Relaxed structures from a DFT study of Mg at the coincidence interface of Cu(111) with O-terminated α-quartz SiO2(0001)

They can include metastable forms and reference structures, such as a clean host or a free molecule. Learned potentials proposed many of the starting structures, and made any amorphous part.

A periodic cell (Cu86MgO36Si15), relaxed in r2SCAN with the first 21 atoms held:
138
Lattice="7.585 4.3792 0 -7.585 4.3792 0 0.9284 1.6236 25.1475" pbc="T T T"
Si -5.202 5.273 21.644
Si -0.145 5.273 21.644
Si 4.911 5.273 21.644
O -0.626 3.957 22.442
O 4.431 3.957 22.442
O 1.903 8.336 22.442
O -5.014 6.44 22.781
O 0.042 6.44 22.781
O 5.099 6.44 22.781
Cu -2.304 3.803 23.806
Cu 2.752 3.803 23.806
Cu 0.224 8.182 23.806
Cu 0.218 3.717 24.172
Cu -6.228 5.935 24.248
Cu -3.625 5.899 24.156
Cu -1.172 5.935 24.248
Cu 1.432 5.899 24.156
Cu 3.885 5.936 24.248
Cu 6.489 5.899 24.156
Cu -2.31 8.096 24.172
Cu 2.747 8.097 24.172
Cu -2.052 1.415 1.008
Cu 0.506 1.432 1.019
Cu -3.323 3.577 0.991
Cu 1.733 3.576 0.99
Cu -4.58 5.795 1.006
Cu -2.022 5.812 1.019
Cu 0.476 5.795 1.004
Cu 3.035 5.812 1.018
Cu -0.795 7.955 0.988
Cu -5.831 3.587 1.072
Cu -0.775 3.586 1.073
Cu 4.281 3.588 1.074
Cu -2.058 2.883 3.09
Cu 0.487 2.881 3.107
Cu 2.997 2.883 3.089
Cu -5.838 5.075 3.083
Cu -3.311 5.071 3.073
Cu -0.783 5.075 3.083
Cu 1.744 5.069 3.069
Cu 4.272 5.077 3.087
Cu 6.8 5.068 3.072
Cu -2.041 7.263 3.105
Cu 0.47 7.261 3.082
Cu 3.018 7.263 3.107
Cu -0.797 2.157 5.144
Cu -2.054 4.358 5.147
Cu 2.996 4.357 5.146
Cu -3.324 6.546 5.145
Cu 1.736 6.542 5.138
Cu 0.475 8.733 5.14
Cu 1.741 2.159 5.161
Cu -4.577 4.36 5.154
Cu 0.475 4.355 5.152
Cu 5.527 4.361 5.156
Cu -0.785 6.543 5.153
Cu 4.271 6.545 5.167
Cu 0.463 1.438 7.205
Cu -3.309 3.646 7.234
Cu -0.799 3.62 7.194
Cu 1.734 3.625 7.225
Cu 4.246 3.645 7.208
Cu -4.582 5.83 7.24
Cu -2.064 5.835 7.198
Cu 0.473 5.824 7.218
Cu 2.997 5.826 7.206
Cu -0.798 8.026 7.208
Cu 1.739 8.016 7.19
Cu 5.521 5.827 7.254
Cu -0.833 5.064 9.213
Cu -2.091 7.32 9.235
Cu 0.473 7.321 9.243
Cu 2.993 7.299 9.238
Cu -2.053 2.919 9.345
Cu 0.446 2.9 9.257
Cu 3.017 2.925 9.336
Cu -5.881 5.098 9.251
Cu -3.306 5.137 9.325
Cu 1.743 5.095 9.277
Cu 4.225 5.101 9.297
Cu 6.79 5.127 9.332
Cu -0.819 6.521 11.105
Cu 1.725 2.16 11.223
Cu -4.645 4.397 11.221
Cu 0.416 4.417 11.221
Cu 5.494 4.404 11.271
Cu 4.201 6.546 11.273
Cu 1.704 6.58 11.306
Cu -2.113 4.352 11.432
Cu 0.432 8.738 11.399
Cu -0.807 2.221 11.479
Cu 2.957 4.378 11.459
Cu -3.291 6.604 11.485
Cu 1.089 3.308 13.291
O -2.775 4.121 13.397
O -2.384 6.71 13.376
Cu 3.172 7.635 13.365
O -0.057 8.686 13.355
O -0.521 2.471 13.548
O 2.702 4.17 13.477
Mg -0.312 6.847 13.664
O 1.681 6.613 13.936
Si -2.579 5.422 14.329
Si 7.436 5.519 14.393
Si 2.421 5.314 14.582
O 1.298 1.403 15.122
O -1.036 5.506 15.05
O 3.817 5.797 15.238
O -3.702 5.362 15.499
O 6.363 5.133 15.551
O 1.405 4.735 15.722
Si -5.16 5.412 16.222
Si -0.032 5.172 16.323
Si 4.948 5.321 16.296
O 2.014 8.379 16.909
O 4.491 3.919 16.952
O -0.633 3.916 17.085
O 0.123 6.531 17.183
O -5.071 6.556 17.349
O 5.062 6.471 17.417
Si 1.035 7.633 17.977
Si 3.51 3.237 18.054
Si -1.601 3.187 18.153
O 2.583 4.362 18.732
O 0.049 8.711 18.673
O -2.558 4.308 18.785
O -3.144 6.866 19.134
O 1.935 6.885 19.083
O -0.643 2.471 19.221
Si 7.447 5.449 19.848
Si 2.403 5.53 19.84
Si -2.671 5.507 19.869
O -6.289 5.718 20.53
O -1.227 5.758 20.534
O 3.827 5.788 20.55
O 6.331 4.963 20.905
O 1.283 5.061 20.897
O -3.76 5.045 20.952

A periodic cell (Cu87O36Si15), relaxed in r2SCAN with the first 21 atoms held:
138
Lattice="7.585 4.3792 0 -7.585 4.3792 0 0.9284 1.6236 25.1475" pbc="T T T"
Si -5.202 5.273 21.644
Si -0.145 5.273 21.644
Si 4.911 5.273 21.644
O -0.626 3.957 22.442
O 4.431 3.957 22.442
O 1.903 8.336 22.442
O -5.014 6.44 22.781
O 0.042 6.44 22.781
O 5.099 6.44 22.781
Cu -2.304 3.803 23.806
Cu 2.752 3.803 23.806
Cu 0.224 8.182 23.806
Cu 0.218 3.717 24.172
Cu -6.228 5.935 24.248
Cu -3.625 5.899 24.156
Cu -1.172 5.935 24.248
Cu 1.432 5.899 24.156
Cu 3.885 5.936 24.248
Cu 6.489 5.899 24.156
Cu -2.31 8.096 24.172
Cu 2.747 8.097 24.172
Cu -2.069 1.404 1.014
Cu 0.487 1.419 1.031
Cu -3.336 3.565 0.992
Cu 1.719 3.564 0.992
Cu -4.597 5.783 1.012
Cu -2.041 5.799 1.031
Cu 0.459 5.784 1.01
Cu 3.016 5.8 1.03
Cu -0.808 7.944 0.991
Cu -5.846 3.577 1.079
Cu -0.79 3.575 1.08
Cu 4.266 3.576 1.081
Cu -2.088 2.863 3.102
Cu 0.456 2.86 3.121
Cu 2.966 2.861 3.1
Cu -3.343 5.049 3.086
Cu 1.712 5.048 3.081
Cu 6.768 5.048 3.089
Cu -5.869 5.055 3.098
Cu -0.813 5.057 3.096
Cu 4.242 5.055 3.101
Cu -2.072 7.243 3.12
Cu 0.44 7.243 3.096
Cu 2.988 7.242 3.117
Cu -0.841 2.132 5.171
Cu 1.692 2.129 5.183
Cu -4.624 4.329 5.171
Cu -2.097 4.33 5.164
Cu 0.429 4.327 5.169
Cu 2.95 4.325 5.162
Cu 5.48 4.332 5.178
Cu -3.37 6.516 5.164
Cu -0.83 6.517 5.174
Cu 1.692 6.513 5.155
Cu 4.227 6.514 5.182
Cu 0.427 8.707 5.164
Cu 0.398 1.406 7.25
Cu -3.367 3.608 7.243
Cu -0.856 3.595 7.227
Cu 1.669 3.586 7.245
Cu 4.184 3.605 7.233
Cu -2.121 5.8 7.224
Cu 0.413 5.79 7.24
Cu 2.941 5.784 7.224
Cu -0.862 7.993 7.24
Cu 1.673 7.979 7.216
Cu -4.648 5.787 7.26
Cu 5.462 5.791 7.284
Cu 2.931 7.252 9.243
Cu 0.368 2.874 9.315
Cu -5.958 5.042 9.298
Cu -0.893 5.046 9.271
Cu 1.67 5.04 9.292
Cu 4.162 5.045 9.338
Cu -3.379 5.088 9.341
Cu -2.169 7.277 9.277
Cu 0.378 7.268 9.281
Cu -2.111 2.883 9.358
Cu 2.928 2.868 9.35
Cu 6.706 5.079 9.398
Cu -0.963 6.5 11.204
Cu 1.63 2.107 11.267
Cu -4.696 4.327 11.266
Cu 0.35 4.419 11.322
Cu 1.67 6.535 11.265
Cu 4.16 6.502 11.285
Cu -2.159 4.304 11.43
Cu 5.414 4.335 11.381
Cu 0.375 8.656 11.434
Cu -0.868 2.149 11.535
Cu 2.878 4.34 11.456
Cu -3.444 6.535 11.479
Cu 0.225 6.506 13.22
O -2.731 6.79 13.268
O -0.092 8.459 13.323
Cu 1.022 3.261 13.371
O -2.462 4.177 13.387
O 2.608 4.165 13.429
Cu 3.543 7.661 13.418
O -0.487 2.249 13.546
O 2.073 6.734 13.972
Si -2.483 5.56 14.255
Si 7.528 5.286 14.373
Si 2.553 5.309 14.571
O -0.965 5.721 14.934
O -6.147 5.608 14.986
O 4.021 5.548 15.18
O -3.568 5.306 15.462
O 6.558 4.996 15.638
O 1.44 4.854 15.672
Si -0.012 5.333 16.221
Si -5.039 5.39 16.153
Si 5.121 5.237 16.319
O -0.647 4.087 16.999
O 2.145 8.427 16.971
O 4.655 3.915 17.107
O 0.17 6.641 17.141
O 2.577 2.257 17.181
O 5.176 6.512 17.302
Si 1.097 7.684 17.972
Si -1.53 3.25 18.063
Si 3.533 3.232 18.051
O 2.584 4.351 18.717
O 0.105 8.751 18.676
O -2.534 4.273 18.79
O -0.55 2.523 19.117
O 1.944 6.882 19.086
O -3.239 6.793 19.173
Si 2.398 5.517 19.826
Si 7.47 5.509 19.816
Si -2.684 5.457 19.88
O -6.282 5.758 20.545
O -1.249 5.754 20.553
O 3.808 5.769 20.564
O 6.327 5.042 20.864
O 1.272 5.053 20.886
O -3.758 4.983 20.979

A periodic cell (Cu87MgO36Si15), relaxed in r2SCAN with the first 21 atoms held:
139
Lattice="7.585 4.3792 0 -7.585 4.3792 0 0.9284 1.6236 25.1475" pbc="T T T"
Si -5.202 5.273 21.644
Si -0.145 5.273 21.644
Si 4.911 5.273 21.644
O -0.626 3.957 22.442
O 4.431 3.957 22.442
O 1.903 8.336 22.442
O -5.014 6.44 22.781
O 0.042 6.44 22.781
O 5.099 6.44 22.781
Cu -2.304 3.803 23.806
Cu 2.752 3.803 23.806
Cu 0.224 8.182 23.806
Cu 0.218 3.717 24.172
Cu -6.228 5.935 24.248
Cu -3.625 5.899 24.156
Cu -1.172 5.935 24.248
Cu 1.432 5.899 24.156
Cu 3.885 5.936 24.248
Cu 6.489 5.899 24.156
Cu -2.31 8.096 24.172
Cu 2.747 8.097 24.172
Cu -2.058 1.419 0.994
Cu 0.502 1.436 1.008
Cu -3.329 3.58 0.981
Cu 1.728 3.579 0.98
Cu -4.588 5.799 0.994
Cu -2.027 5.815 1.007
Cu 0.47 5.799 0.993
Cu 3.031 5.816 1.01
Cu -0.8 7.958 0.983
Cu -5.836 3.59 1.066
Cu -0.779 3.59 1.06
Cu 4.277 3.59 1.063
Cu -2.069 2.889 3.061
Cu 0.478 2.889 3.084
Cu 2.986 2.89 3.064
Cu -5.852 5.083 3.064
Cu -3.326 5.076 3.05
Cu -0.794 5.083 3.058
Cu 1.736 5.078 3.051
Cu 4.266 5.082 3.063
Cu 6.792 5.074 3.052
Cu -2.051 7.266 3.087
Cu 0.459 7.266 3.069
Cu 3.008 7.269 3.089
Cu -0.809 2.17 5.106
Cu 1.725 2.174 5.129
Cu -4.604 4.371 5.127
Cu -2.076 4.366 5.107
Cu 0.459 4.371 5.113
Cu 2.992 4.37 5.113
Cu 5.52 4.362 5.125
Cu -0.805 6.547 5.132
Cu -3.347 6.553 5.111
Cu 1.722 6.553 5.117
Cu 4.261 6.553 5.128
Cu 0.457 8.737 5.12
Cu -0.822 3.648 7.138
Cu 0.448 1.444 7.154
Cu 4.241 3.647 7.171
Cu -3.355 3.654 7.173
Cu 1.724 3.664 7.16
Cu -4.622 5.843 7.207
Cu -2.103 5.84 7.154
Cu 0.458 5.844 7.186
Cu 2.989 5.848 7.167
Cu 5.516 5.824 7.185
Cu -0.807 8.012 7.194
Cu 1.709 8.02 7.187
Cu 0.435 2.928 9.135
Cu -2.092 2.936 9.183
Cu 2.968 2.959 9.249
Cu -5.913 5.084 9.245
Cu -0.86 5.135 9.152
Cu 4.213 5.113 9.225
Cu 6.784 5.101 9.243
Cu 1.742 5.161 9.234
Cu -2.101 7.298 9.218
Cu -3.367 5.128 9.251
Cu 0.457 7.307 9.313
Cu 2.958 7.325 9.253
Cu 1.624 2.195 11.137
Cu 0.397 4.419 11.064
Cu -0.842 2.236 11.214
Cu 5.456 4.405 11.191
Cu -0.851 6.527 11.234
Cu 4.267 6.572 11.184
Cu -2.088 4.377 11.28
Cu -4.625 4.476 11.295
Cu -3.359 6.593 11.322
Cu 2.927 4.377 11.375
Cu 1.727 6.632 11.403
Cu 0.381 8.773 11.443
Cu -3.444 3.4 13.291
O 2.257 4.382 13.305
Cu -1.659 7.663 13.311
Cu 2.525 2.271 13.35
O 2.429 6.99 13.395
O -0.011 8.502 13.432
Mg 0.064 4.073 13.613
O 0.585 2.267 13.894
O -3.171 6.695 13.862
O -1.882 4.292 14.017
Si 2.343 5.655 14.292
Si 7.629 5.286 14.559
Si -2.614 5.504 14.817
O 0.837 5.408 15.023
O 6.109 5.335 15.168
O 3.496 5.701 15.421
O -3.874 4.857 15.595
O -1.536 6.168 15.838
O 1.068 9.389 15.792
Si 4.895 5.499 16.223
Si -0.106 5.618 16.36
Si -5.115 5.263 16.549
O 2.702 2.403 17.062
O -0.347 4.179 17.058
O 4.684 4.191 17.143
O 5.226 6.791 17.125
O 0.599 6.715 17.25
O 2.432 8.607 17.776
Si -1.42 3.381 18.01
Si 3.584 3.383 18.022
Si 1.181 7.752 18.331
O 2.549 4.44 18.686
O -2.393 4.455 18.7
O -0.007 8.746 18.76
O -0.584 2.538 19.096
O -3.197 6.917 19.137
O 1.77 6.895 19.537
Si -2.66 5.562 19.85
Si 2.363 5.457 19.941
Si 7.443 5.557 19.855
O -6.287 5.779 20.544
O 3.821 5.725 20.551
O -1.227 5.816 20.558
O -3.771 5.042 20.895
O 6.342 5.084 20.919
O 1.283 4.866 20.975

A periodic cell (Cu87O36Si15), relaxed in r2SCAN with the first 21 atoms held:
138
Lattice="7.585 4.3792 0 -7.585 4.3792 0 0.9284 1.6236 25.1475" pbc="T T T"
Si -5.202 5.273 21.644
Si -0.145 5.273 21.644
Si 4.911 5.273 21.644
O -0.626 3.957 22.442
O 4.431 3.957 22.442
O 1.903 8.336 22.442
O -5.014 6.44 22.781
O 0.042 6.44 22.781
O 5.099 6.44 22.781
Cu -2.304 3.803 23.806
Cu 2.752 3.803 23.806
Cu 0.224 8.182 23.806
Cu 0.218 3.717 24.172
Cu -6.228 5.935 24.248
Cu -3.625 5.899 24.156
Cu -1.172 5.935 24.248
Cu 1.432 5.899 24.156
Cu 3.885 5.936 24.248
Cu 6.489 5.899 24.156
Cu -2.31 8.096 24.172
Cu 2.747 8.097 24.172
Cu -2.068 1.403 1.012
Cu 0.487 1.419 1.031
Cu -3.337 3.563 0.992
Cu 1.72 3.564 0.991
Cu -4.597 5.783 1.01
Cu -2.04 5.798 1.03
Cu 0.46 5.782 1.014
Cu 3.016 5.797 1.032
Cu -0.807 7.943 0.992
Cu -5.846 3.574 1.081
Cu -0.791 3.575 1.081
Cu 4.268 3.576 1.079
Cu -2.09 2.859 3.1
Cu 0.458 2.862 3.12
Cu 2.969 2.862 3.096
Cu -3.343 5.046 3.081
Cu 1.712 5.046 3.089
Cu 6.771 5.047 3.087
Cu -5.868 5.055 3.096
Cu -0.813 5.054 3.101
Cu 4.245 5.053 3.099
Cu -2.067 7.24 3.117
Cu 0.442 7.24 3.102
Cu 2.985 7.237 3.121
Cu -0.84 2.134 5.164
Cu 1.699 2.136 5.175
Cu -4.626 4.325 5.169
Cu -2.105 4.323 5.162
Cu 0.425 4.33 5.179
Cu 2.957 4.326 5.165
Cu 5.49 4.326 5.171
Cu -3.363 6.511 5.155
Cu -0.828 6.512 5.182
Cu 1.689 6.508 5.171
Cu 4.222 6.506 5.183
Cu 0.433 8.707 5.164
Cu 0.409 1.418 7.225
Cu -3.386 3.583 7.245
Cu -0.871 3.602 7.233
Cu 1.668 3.611 7.24
Cu 4.203 3.596 7.217
Cu -4.642 5.787 7.24
Cu -2.114 5.781 7.224
Cu -0.837 7.985 7.243
Cu 1.674 7.971 7.227
Cu 0.406 5.788 7.285
Cu 2.927 5.782 7.251
Cu 5.467 5.783 7.26
Cu -2.124 7.248 9.243
Cu -2.128 2.864 9.35
Cu 0.361 2.894 9.278
Cu 2.907 2.885 9.282
Cu -5.948 5.044 9.271
Cu -3.384 5.037 9.291
Cu -0.893 5.041 9.338
Cu 4.157 5.038 9.298
Cu 6.736 5.085 9.341
Cu 2.898 7.25 9.315
Cu 1.651 5.075 9.4
Cu 0.418 7.259 9.358
Cu 1.565 2.118 11.207
Cu 5.419 4.323 11.267
Cu -4.706 4.416 11.322
Cu -3.385 6.532 11.265
Cu -0.896 6.499 11.285
Cu 4.16 6.482 11.267
Cu 0.358 4.332 11.382
Cu 2.905 4.274 11.436
Cu 0.37 8.679 11.43
Cu -0.916 2.153 11.476
Cu -2.178 4.336 11.456
Cu 1.662 6.525 11.535
Cu -4.827 6.505 13.22
O -0.191 2.412 13.262
O 2.443 4.079 13.324
O -2.445 4.162 13.428
Cu 3.552 7.638 13.37
Cu -1.508 7.66 13.42
O 0.071 8.556 13.388
O 2.043 6.627 13.546
O -2.977 6.732 13.971
Si 7.636 5.561 14.253
Si 2.475 5.285 14.374
Si -2.5 5.306 14.57
O -6.016 5.722 14.933
O 3.969 5.61 14.986
O -1.03 5.542 15.178
O 6.549 5.312 15.458
O 1.506 4.994 15.639
O -3.613 4.852 15.671
Si -5.064 5.334 16.221
Si 5.079 5.393 16.152
Si 0.069 5.236 16.319
O 4.679 4.051 16.972
O 1.884 8.471 17.001
O -0.396 3.918 17.113
O -4.88 6.644 17.138
O 5.109 6.64 17.179
O 0.122 6.516 17.298
Si 3.629 3.308 17.971
Si -1.521 3.234 18.053
Si 1 7.631 18.062
O -2.472 4.353 18.717
O 2.635 4.373 18.674
O -0.006 8.653 18.79
O -3.11 6.885 19.086
O 1.979 6.903 19.116
O -0.711 2.414 19.175
Si -2.658 5.519 19.826
Si 2.414 5.509 19.815
Si 7.429 5.457 19.881
O 3.832 5.758 20.545
O -6.306 5.754 20.554
O -1.248 5.769 20.564
O 1.271 5.043 20.863
O -3.785 5.055 20.885
O 6.355 4.983 20.979

A periodic cell (Cu87MgO36Si15), relaxed in r2SCAN with the first 21 atoms held:
139
Lattice="7.585 4.3792 0 -7.585 4.3792 0 0.9284 1.6236 25.1475" pbc="T T T"
Si -5.202 5.273 21.644
Si -0.145 5.273 21.644
Si 4.911 5.273 21.644
O -0.626 3.957 22.442
O 4.431 3.957 22.442
O 1.903 8.336 22.442
O -5.014 6.44 22.781
O 0.042 6.44 22.781
O 5.099 6.44 22.781
Cu -2.304 3.803 23.806
Cu 2.752 3.803 23.806
Cu 0.224 8.182 23.806
Cu 0.218 3.717 24.172
Cu -6.228 5.935 24.248
Cu -3.625 5.899 24.156
Cu -1.172 5.935 24.248
Cu 1.432 5.899 24.156
Cu 3.885 5.936 24.248
Cu 6.489 5.899 24.156
Cu -2.31 8.096 24.172
Cu 2.747 8.097 24.172
Cu -2.059 1.424 0.998
Cu 0.501 1.441 1.012
Cu -3.329 3.584 0.985
Cu 1.726 3.584 0.983
Cu -4.588 5.804 0.996
Cu -2.028 5.821 1.009
Cu 0.469 5.804 0.995
Cu 3.03 5.82 1.012
Cu -0.801 7.965 0.986
Cu -5.836 3.595 1.068
Cu -0.781 3.596 1.066
Cu 4.277 3.595 1.064
Cu -2.071 2.897 3.072
Cu 0.475 2.899 3.092
Cu 2.982 2.901 3.066
Cu -5.85 5.091 3.071
Cu -3.326 5.086 3.054
Cu -0.797 5.095 3.065
Cu 1.731 5.087 3.054
Cu 4.263 5.09 3.068
Cu 6.791 5.086 3.06
Cu -2.052 7.279 3.092
Cu 0.459 7.278 3.073
Cu 3.006 7.276 3.097
Cu -0.812 2.186 5.125
Cu 1.722 2.188 5.136
Cu -4.599 4.378 5.137
Cu -2.079 4.378 5.117
Cu 0.448 4.388 5.123
Cu 2.981 4.383 5.119
Cu 5.519 4.383 5.136
Cu -3.349 6.569 5.111
Cu -0.805 6.57 5.137
Cu 1.716 6.564 5.125
Cu 4.258 6.559 5.142
Cu 0.46 8.757 5.129
Cu -2.1 5.861 7.147
Cu 0.442 1.473 7.178
Cu -3.342 3.65 7.197
Cu -0.835 3.668 7.169
Cu 1.695 3.682 7.17
Cu 4.235 3.674 7.159
Cu -4.617 5.852 7.195
Cu 0.442 5.867 7.206
Cu 2.977 5.861 7.181
Cu 5.518 5.855 7.227
Cu 1.713 8.035 7.189
Cu -0.799 8.054 7.204
Cu 0.403 2.95 9.193
Cu 2.941 2.974 9.191
Cu -5.918 5.121 9.232
Cu -3.357 5.122 9.226
Cu 4.211 5.136 9.228
Cu -0.889 5.156 9.186
Cu 1.721 5.18 9.246
Cu -2.095 7.345 9.175
Cu -2.073 2.961 9.31
Cu 6.783 5.159 9.32
Cu 0.465 7.338 9.319
Cu 2.949 7.336 9.265
Cu 0.377 4.483 11.084
Cu 1.646 2.232 11.172
Cu 5.428 4.421 11.215
Cu -3.374 6.638 11.178
Cu -0.879 6.594 11.198
Cu 4.208 6.567 11.21
Cu 2.908 4.384 11.338
Cu -4.669 4.492 11.251
Cu -2.126 4.439 11.397
Cu 0.401 8.777 11.433
Cu -0.845 2.247 11.468
Cu 1.71 6.604 11.502
Cu 0.59 3.602 13.227
Cu -1.585 7.664 13.304
Cu 3.632 7.698 13.31
O -2.437 4.327 13.403
O 0.071 8.505 13.417
Mg 2.823 2.239 13.516
O 2.389 4.107 13.638
O 2.158 6.679 13.621
O -0.598 2.278 13.694
O -2.975 6.788 14.208
Si 7.583 5.368 14.438
Si 2.563 5.428 14.556
Si -2.442 5.331 14.66
O -5.978 5.657 14.959
O 4.103 5.594 15.071
O -0.938 5.474 15.208
O -3.566 4.816 15.741
O 6.646 4.998 15.719
O 1.6 5.226 15.853
Si -5.032 5.255 16.29
Si 5.147 5.299 16.283
Si 0.098 5.288 16.434
O 1.884 8.377 17.004
O 4.617 4.007 17.083
O -0.325 3.927 17.179
O -4.914 6.576 17.2
O 5.22 6.597 17.238
O -0.012 6.556 17.418
Si -1.478 3.255 18.103
Si 3.558 3.268 18.054
Si 0.957 7.641 18.116
O 2.554 4.346 18.709
O -2.476 4.378 18.69
O 0.009 8.746 18.784
O -3.181 6.872 19.178
O 1.937 6.898 19.155
O -0.699 2.496 19.282
Si 2.4 5.504 19.842
Si -2.667 5.498 19.854
Si 7.437 5.505 19.921
O 3.846 5.744 20.517
O -1.238 5.758 20.548
O -6.282 5.783 20.552
O -3.778 4.998 20.905
O 1.284 5.035 20.902
O 6.365 4.981 20.992

A periodic cell (Cu86MgO36Si15), relaxed in r2SCAN with the first 21 atoms held:
138
Lattice="7.585 4.3792 0 -7.585 4.3792 0 0.9284 1.6236 25.1475" pbc="T T T"
Si -5.202 5.273 21.644
Si -0.145 5.273 21.644
Si 4.911 5.273 21.644
O -0.626 3.957 22.442
O 4.431 3.957 22.442
O 1.903 8.336 22.442
O -5.014 6.44 22.781
O 0.042 6.44 22.781
O 5.099 6.44 22.781
Cu -2.304 3.803 23.806
Cu 2.752 3.803 23.806
Cu 0.224 8.182 23.806
Cu 0.218 3.717 24.172
Cu -6.228 5.935 24.248
Cu -3.625 5.899 24.156
Cu -1.172 5.935 24.248
Cu 1.432 5.899 24.156
Cu 3.885 5.936 24.248
Cu 6.489 5.899 24.156
Cu -2.31 8.096 24.172
Cu 2.747 8.097 24.172
Cu -2.04 1.405 1.004
Cu 0.518 1.423 1.01
Cu -3.311 3.565 0.987
Cu 1.744 3.563 0.985
Cu -4.566 5.784 1.004
Cu -2.008 5.804 1.012
Cu 0.492 5.781 1.003
Cu 3.047 5.801 1.015
Cu -0.783 7.944 0.983
Cu -5.819 3.577 1.064
Cu -0.765 3.576 1.067
Cu 4.293 3.577 1.07
Cu -2.037 2.861 3.083
Cu 0.509 2.857 3.094
Cu 3.022 2.863 3.082
Cu 1.769 5.044 3.068
Cu 6.822 5.049 3.062
Cu -5.814 5.057 3.068
Cu -3.284 5.052 3.066
Cu -0.758 5.054 3.072
Cu 4.295 5.057 3.082
Cu -2.016 7.244 3.096
Cu 0.496 7.24 3.067
Cu 3.04 7.242 3.095
Cu -0.767 2.129 5.136
Cu 1.776 2.13 5.142
Cu -4.542 4.335 5.13
Cu -2.014 4.327 5.137
Cu 0.507 4.313 5.137
Cu 3.037 4.321 5.147
Cu 5.562 4.332 5.147
Cu -3.28 6.522 5.135
Cu -0.743 6.511 5.128
Cu 1.771 6.506 5.123
Cu 0.509 8.703 5.114
Cu 4.299 6.515 5.154
Cu 0.508 1.401 7.169
Cu -3.268 3.611 7.201
Cu -0.759 3.577 7.21
Cu 1.784 3.585 7.216
Cu 4.305 3.61 7.23
Cu -4.521 5.807 7.201
Cu -1.993 5.798 7.174
Cu 0.52 5.756 7.187
Cu 3.037 5.776 7.199
Cu 5.54 5.796 7.232
Cu -0.747 7.973 7.178
Cu 1.785 7.973 7.152
Cu 0.529 2.832 9.239
Cu -0.752 5.021 9.242
Cu -5.787 5.054 9.174
Cu -3.207 5.099 9.241
Cu 6.808 5.07 9.2
Cu 0.555 7.215 9.185
Cu 3.065 7.243 9.207
Cu -2.005 7.26 9.249
Cu 3.071 2.872 9.35
Cu 1.807 5.049 9.281
Cu -2.052 2.866 9.36
Cu 4.256 5.087 9.356
Cu -4.445 4.362 11.101
Cu 0.473 8.685 11.134
Cu 0.522 4.301 11.208
Cu 5.574 4.388 11.235
Cu -0.659 6.497 11.185
Cu 1.791 1.99 11.316
Cu -0.699 2.111 11.291
Cu 1.882 6.525 11.291
Cu -1.95 4.331 11.383
Cu 3.015 4.255 11.444
Cu -3.194 6.554 11.424
Cu 1.848 8.383 12.985
Cu 0.732 3.081 13.327
O -2.576 4.125 13.305
O 2.713 6.597 13.339
Cu -1.305 7.573 13.295
O 2.34 4.029 13.418
Mg 4.806 6.619 13.411
O -2.949 6.71 13.446
O -0.806 2.033 13.839
O 0.239 8.276 14.058
Si 2.499 5.334 14.344
Si -2.666 5.372 14.315
Si 7.471 5.286 14.788
O 4.041 5.476 15.034
O -1.246 5.627 15.095
O 1.269 1.541 15.361
O -3.815 5.074 15.431
O 1.359 5.305 15.493
O 6.452 4.924 15.983
Si -0.109 5.349 16.209
Si -5.144 5.31 16.312
Si 4.945 5.268 16.404
O -0.51 3.953 16.937
O 1.935 8.282 16.921
O 4.356 3.989 17.133
O 4.995 6.643 17.247
O -0.034 6.536 17.297
O -4.921 6.38 17.482
Si -1.54 3.268 18.003
Si 0.966 7.584 18.026
Si 3.466 3.188 18.207
O -2.462 4.404 18.684
O 2.434 4.241 18.833
O 0.06 8.694 18.754
O -0.653 2.452 19.073
O 1.91 6.815 19.084
O -3.124 6.926 19.287
Si 7.452 5.499 19.841
Si -2.654 5.496 19.872
Si 2.38 5.485 19.87
O -1.214 5.741 20.537
O 3.835 5.74 20.514
O -6.292 5.781 20.545
O -3.776 4.983 20.908
O 6.345 5.041 20.915
O 1.308 5.058 20.98
